Relaxed structures from a DFT study of a free-standing 0.84 nm thick (001) film of NiSi (Pnma); 12 atomic layers, both faces Si-terminated and cut 0.59 Å above the next Ni layer

They can include metastable forms, forms that only their symmetry keeps from distorting, and reference structures, such as a clean host or a free molecule. Many lattices were held, and may come from another functional.

A film (6 Ni and 6 Si atoms), relaxed in PBEsol:
12
Lattice="3.3378 0 0 0 5.1166 0 0 0 22.4" pbc="T T F"
Si 2.503 3.546 7.773
Ni 0.834 5.02 8.165
Ni 0.834 2.498 8.795
Si 2.503 0.934 9.299
Si 0.834 4.182 10.315
Ni 2.503 2.605 10.86
Ni 2.503 0.047 11.54
Si 0.834 1.623 12.085
Si 2.503 3.492 13.101
Ni 0.834 5.056 13.605
Ni 0.834 2.462 14.235
Si 2.503 0.987 14.627

A film (6 Ni and 6 Si atoms), relaxed in r2SCAN:
12
Lattice="3.3378 0 0 0 5.1166 0 0 0 22.4" pbc="T T F"
Si 2.503 3.534 7.727
Ni 0.834 5.014 8.156
Ni 0.834 2.509 8.78
Si 2.503 0.941 9.288
Si 0.834 4.187 10.297
Ni 2.503 2.6 10.866
Ni 2.503 0.042 11.534
Si 0.834 1.628 12.103
Si 2.503 3.499 13.112
Ni 0.834 5.067 13.62
Ni 0.834 2.456 14.244
Si 2.503 0.975 14.673
